Relaxed crystal structures

ScAlTe (P4/nmm), relaxed in r2SCAN:
{"group": "P4/nmm", "origin": 2, "cell": {"a": 3.992, "c": 8.68}, "sites": [["Al", "2a", 0.75, 0.25, 0], ["Sc", "2c", 0.25, 0.25, 0.2684], ["Te", "2c", 0.25, 0.25, 0.647]]}

Y2SnTe (R-3m), relaxed in r2SCAN:
{"group": "R-3m", "cell": {"a": 4.396, "c": 21.708}, "sites": [["Sn", "3a", 0, 0, 0], ["Te", "3b", 0, 0, 0.5], ["Y", "6c", 0, 0, 0.2553]]}

YAlTe (P-3m1), relaxed in r2SCAN:
{"group": "P-3m1", "cell": {"a": 4.389, "c": 10.955}, "sites": [["Y", "2c", 0, 0, 0.2017], ["Al", "2d", "1/3", "2/3", -0.0001], ["Te", "2d", "1/3", "2/3", 0.3466]]}

Li3TaTe4 (I-43m), relaxed in r2SCAN:
{"group": "I-43m", "cell": {"a": 11.758}, "sites": [["Ta", "8c", 0.1403, 0.1403, 0.1403], ["Li", "24g", 0.3597, 0.3597, 0.1359], ["Te", "8c", 0.8893, 0.8893, 0.8893], ["Te", "24g", 0.116, 0.116, 0.3648]]}

ZnHfTe (P4/nmm), relaxed in PBEsol:
{"group": "P4/nmm", "origin": 2, "cell": {"a": 3.815, "c": 8.519}, "sites": [["Zn", "2a", 0.75, 0.25, 0], ["Hf", "2c", 0.25, 0.25, 0.2581], ["Te", "2c", 0.25, 0.25, 0.625]]}

Cu2SiTe3 (I-4m2), relaxed in r2SCAN:
{"group": "I-4m2", "cell": {"a": 4.257, "c": 17.407}, "sites": [["Si", "2a", 0, 0, 0], ["Cu", "4e", 0, 0, 0.3293], ["Te", "4f", 0, 0.5, 0.0889], ["Te", "2d", 0, 0.5, 0.75]]}

Sc2SiTe (R-3m), relaxed in PBEsol:
{"group": "R-3m", "cell": {"a": 3.932, "c": 19.858}, "sites": [["Si", "3a", 0, 0, 0], ["Te", "3b", 0, 0, 0.5], ["Sc", "6c", 0, 0, 0.2605]]}

Cu18Ni4Te15 (P4mm), relaxed in r2SCAN:
{"group": "P4mm", "cell": {"a": 11.285, "c": 6.256}, "sites": [["Ni", "4d", 0.1752, 0.1752, 0], ["Cu", "4d", 0.364, 0.364, 0.0477], ["Cu", "8g", 0.3833, 0.1223, 0.0796], ["Cu", "4f", 0.2558, 0.5, 0.3433], ["Cu", "2c", 0.5, 0, 0.7977], ["Te", "1b", 0.5, 0.5, 0.3221], ["Te", "2c", 0.5, 0, 0.3674], ["Te", "4d", 0.2454, 0.2454, 0.3458], ["Te", "4e", 0.2414, 0, 0.8148], ["Te", "4f", 0.2477, 0.5, 0.7796]]}

Cu18Co4Te15 (P4mm), relaxed in r2SCAN:
{"group": "P4mm", "cell": {"a": 11.105, "c": 6.178}, "sites": [["Co", "4d", 0.108, 0.108, 0], ["Cu", "4d", 0.3637, 0.3637, -0.0137], ["Cu", "8g", 0.369, 0.1231, -0.0124], ["Cu", "4f", 0.2473, 0.5, 0.2599], ["Cu", "2c", 0.5, 0, 0.7181], ["Te", "1b", 0.5, 0.5, 0.2605], ["Te", "2c", 0.5, 0, 0.2782], ["Te", "4d", 0.2327, 0.2327, 0.2697], ["Te", "4e", 0.237, 0, 0.7174], ["Te", "4f", 0.2483, 0.5, 0.7064]]}

Cu12Co2Te13 (P1), relaxed in r2SCAN:
{"group": "P1", "cell": {"a": 8.429, "b": 11.852, "c": 6.869, "alpha": 90.13, "beta": 90.24, "gamma": 81.94}, "sites": [["Co", "1a", 0.2064, 0.9429, 0.5], ["Co", "1a", 0.0704, 0.1481, 0.5005], ["Cu", "1a", 0.6376, 0.8013, 0.5343], ["Cu", "1a", 0.0771, 0.6546, 0.5305], ["Cu", "1a", 0.5034, 0.5122, 0.5375], ["Cu", "1a", 0.931, 0.3692, 0.5279], ["Cu", "1a", 0.3754, 0.2231, 0.5255], ["Cu", "1a", 0.7792, 0.083, 0.488], ["Cu", "1a", 0.5068, 0.0125, 0.5204], ["Cu", "1a", 0.9201, 0.8629, 0.4988], ["Cu", "1a", 0.3595, 0.7228, 0.5213], ["Cu", "1a", 0.7923, 0.5866, 0.5364], ["Cu", "1a", 0.2193, 0.4334, 0.5392], ["Cu", "1a", 0.6507, 0.2986, 0.5168], ["Te", "1a", 0.4027, 0.8779, 0.774], ["Te", "1a", 0.8671, 0.735, 0.7865], ["Te", "1a", 0.2872, 0.5858, 0.791], ["Te", "1a", 0.7205, 0.4375, 0.7888], ["Te", "1a", 0.1433, 0.2754, 0.7741], ["Te", "1a", 0.5991, 0.1508, 0.7791], ["Te", "1a", 0.2902, 0.0844, 0.2573], ["Te", "1a", 0.7042, 0.9321, 0.2476], ["Te", "1a", 0.146, 0.7942, 0.259], ["Te", "1a", 0.5795, 0.6495, 0.2716], ["Te", "1a", 0.0074, 0.5113, 0.2738], ["Te", "1a", 0.4273, 0.3779, 0.2675], ["Te", "1a", 0.8665, 0.2307, 0.2528]]}

Cu12Ni2SiTe12 (P1), relaxed in PBEsol:
{"group": "P1", "cell": {"a": 8.423, "b": 11.725, "c": 6.137, "alpha": 96.42, "beta": 89.84, "gamma": 71.61}, "sites": [["Ni", "1a", 0.2064, 0.9429, 0.51], ["Ni", "1a", 0.1515, 0.1473, 0.4172], ["Cu", "1a", 0.5262, 0.8358, 0.5255], ["Cu", "1a", 0.0211, 0.668, 0.5326], ["Cu", "1a", 0.4926, 0.5024, 0.4876], ["Cu", "1a", 0.9502, 0.3577, 0.4663], ["Cu", "1a", 0.437, 0.1863, 0.4107], ["Cu", "1a", 0.9081, 0.0514, 0.4186], ["Cu", "1a", 0.3862, 0.057, 0.6777], ["Cu", "1a", 0.7933, 0.8948, 0.5302], ["Cu", "1a", 0.2997, 0.7219, 0.5443], ["Cu", "1a", 0.7557, 0.579, 0.5096], ["Cu", "1a", 0.2286, 0.4147, 0.4796], ["Cu", "1a", 0.6948, 0.2735, 0.4547], ["Te", "1a", 0.3039, 0.8926, 0.8757], ["Te", "1a", 0.7677, 0.7538, 0.8004], ["Te", "1a", 0.2564, 0.5747, 0.792], ["Te", "1a", 0.7179, 0.434, 0.7733], ["Te", "1a", 0.1756, 0.2774, 0.7532], ["Te", "1a", 0.6631, 0.1205, 0.7269], ["Si", "1a", 0.3606, -0.0078, 0.2731], ["Te", "1a", 0.6576, 0.9854, 0.1799], ["Te", "1a", 0.0699, 0.8181, 0.2794], ["Te", "1a", 0.5318, 0.6557, 0.2343], ["Te", "1a", -0.0049, 0.5102, 0.2166], ["Te", "1a", 0.4602, 0.3455, 0.174], ["Te", "1a", 0.9336, 0.1967, 0.1483]]}

Cu12Co2Te13 (P1), relaxed in r2SCAN:
{"group": "P1", "cell": {"a": 10.431, "b": 8.558, "c": 7.397, "alpha": 89.94, "beta": 89.96, "gamma": 89.62}, "sites": [["Co", "1a", 0.1114, 0.9443, 0.475], ["Co", "1a", 0.8514, 0.0614, 0.4], ["Cu", "1a", 0.3929, 0.7863, 0.5108], ["Cu", "1a", 0.7133, 0.6196, 0.4733], ["Cu", "1a", 0.9623, 0.5223, 0.4693], ["Cu", "1a", 0.268, 0.3628, 0.51], ["Cu", "1a", 0.5752, 0.1933, 0.5065], ["Cu", "1a", 0.0241, 0.2246, 0.5555], ["Cu", "1a", 0.3429, 0.0746, 0.5515], ["Cu", "1a", 0.6519, 0.9105, 0.543], ["Cu", "1a", 0.8991, 0.8064, 0.5667], ["Cu", "1a", 0.1728, 0.6503, 0.5532], ["Cu", "1a", 0.4953, 0.4907, 0.5518], ["Cu", "1a", 0.786, 0.3369, 0.5492], ["Te", "1a", 0.2295, 0.8828, 0.7648], ["Te", "1a", 0.5613, 0.7099, 0.7667], ["Te", "1a", 0.8392, 0.5711, 0.7795], ["Te", "1a", 0.1112, 0.4305, 0.7758], ["Te", "1a", 0.4249, 0.275, 0.7739], ["Te", "1a", 0.8168, 0.0772, 0.7339], ["Te", "1a", 0.1881, 0.1629, 0.2718], ["Te", "1a", 0.4874, 0.9859, 0.2773], ["Te", "1a", 0.7617, 0.8306, 0.2247], ["Te", "1a", 0.0463, 0.736, 0.2505], ["Te", "1a", 0.3396, 0.5719, 0.2801], ["Te", "1a", 0.6238, 0.4039, 0.2626], ["Te", "1a", 0.9198, 0.3031, 0.2245]]}

Cu14Ni2Te15 (Pm), relaxed in PBEsol:
{"group": "Pm", "cell": {"a": 10.569, "b": 10.558, "c": 6.019, "beta": 90.41}, "sites": [["Ni", "2c", 0.122, 0.1208, 0.49], ["Cu", "2c", 0.8779, 0.1217, 0.5084], ["Cu", "2c", 0.3725, 0.1219, 0.5109], ["Cu", "2c", 0.6244, 0.1231, 0.513], ["Cu", "2c", 0.1209, 0.3748, 0.5119], ["Cu", "2c", 0.3687, 0.3706, 0.5286], ["Cu", "2c", 0.626, 0.3722, 0.5259], ["Cu", "2c", 0.876, 0.3728, 0.5117], ["Te", "1a", 0.4997, 0, 0.8119], ["Te", "1b", -0.0015, 0.5, 0.8119], ["Te", "1b", 0.4977, 0.5, 0.8113], ["Te", "2c", 0.2317, 0.232, 0.7999], ["Te", "2c", 0.7591, 0.2405, 0.81], ["Te", "1a", 0.2437, 0, 0.2139], ["Te", "1a", 0.7484, 0, 0.2154], ["Te", "1b", 0.2512, 0.5, 0.225], ["Te", "1b", 0.7455, 0.5, 0.2269], ["Te", "2c", 0.0014, 0.2465, 0.2155], ["Te", "2c", 0.4963, 0.2529, 0.2259]]}

Li2Cu12Ni2Te15 (Pm), relaxed in PBEsol:
{"group": "Pm", "cell": {"a": 10.906, "b": 10.427, "c": 5.955, "beta": 89.98}, "sites": [["Ni", "2c", 0.124, 0.1237, 0.49], ["Li", "2c", 0.9565, 0.2059, 0.7947], ["Cu", "2c", 0.3536, 0.1211, 0.5197], ["Cu", "2c", 0.5938, 0.1228, 0.5097], ["Cu", "2c", 0.0872, 0.3712, 0.5157], ["Cu", "2c", 0.334, 0.3703, 0.5092], ["Cu", "2c", 0.5915, 0.3744, 0.5161], ["Cu", "2c", 0.8385, 0.3754, 0.5213], ["Te", "1a", 0.4793, 0, 0.8227], ["Te", "1b", 0.9665, 0.5, 0.8156], ["Te", "1b", 0.4581, 0.5, 0.798], ["Te", "2c", 0.2148, 0.2378, 0.8109], ["Te", "2c", 0.7068, 0.2508, 0.8158], ["Te", "1a", 0.2328, 0, 0.2015], ["Te", "1a", 0.7355, 0, 0.2376], ["Te", "1b", 0.209, 0.5, 0.22], ["Te", "1b", 0.717, 0.5, 0.22], ["Te", "2c", -0.0524, 0.2053, 0.2848], ["Te", "2c", 0.4709, 0.2523, 0.2181]]}

Cu14Ni2Te15 (Pm), relaxed in r2SCAN:
{"group": "Pm", "cell": {"a": 10.8, "b": 10.66, "c": 6.554, "beta": 90.31}, "sites": [["Ni", "2c", 0.124, 0.1178, 0.49], ["Cu", "2c", 0.86, 0.131, 0.4952], ["Cu", "2c", 0.3736, 0.1227, 0.525], ["Cu", "2c", 0.6203, 0.1234, 0.525], ["Cu", "2c", 0.1184, 0.3756, 0.5197], ["Cu", "2c", 0.3667, 0.3723, 0.5454], ["Cu", "2c", 0.6234, 0.3728, 0.5414], ["Cu", "2c", 0.8739, 0.3741, 0.5226], ["Te", "1a", 0.4985, 0, 0.7986], ["Te", "1b", 0.9964, 0.5, 0.7945], ["Te", "1b", 0.4961, 0.5, 0.8033], ["Te", "2c", 0.2281, 0.2322, 0.7804], ["Te", "2c", 0.7563, 0.2409, 0.7945], ["Te", "1a", 0.2521, 0, 0.2458], ["Te", "1a", 0.737, 0, 0.2422], ["Te", "1b", 0.2535, 0.5, 0.2626], ["Te", "1b", 0.7403, 0.5, 0.2651], ["Te", "2c", -0.0005, 0.2468, 0.25], ["Te", "2c", 0.4935, 0.2574, 0.2651]]}
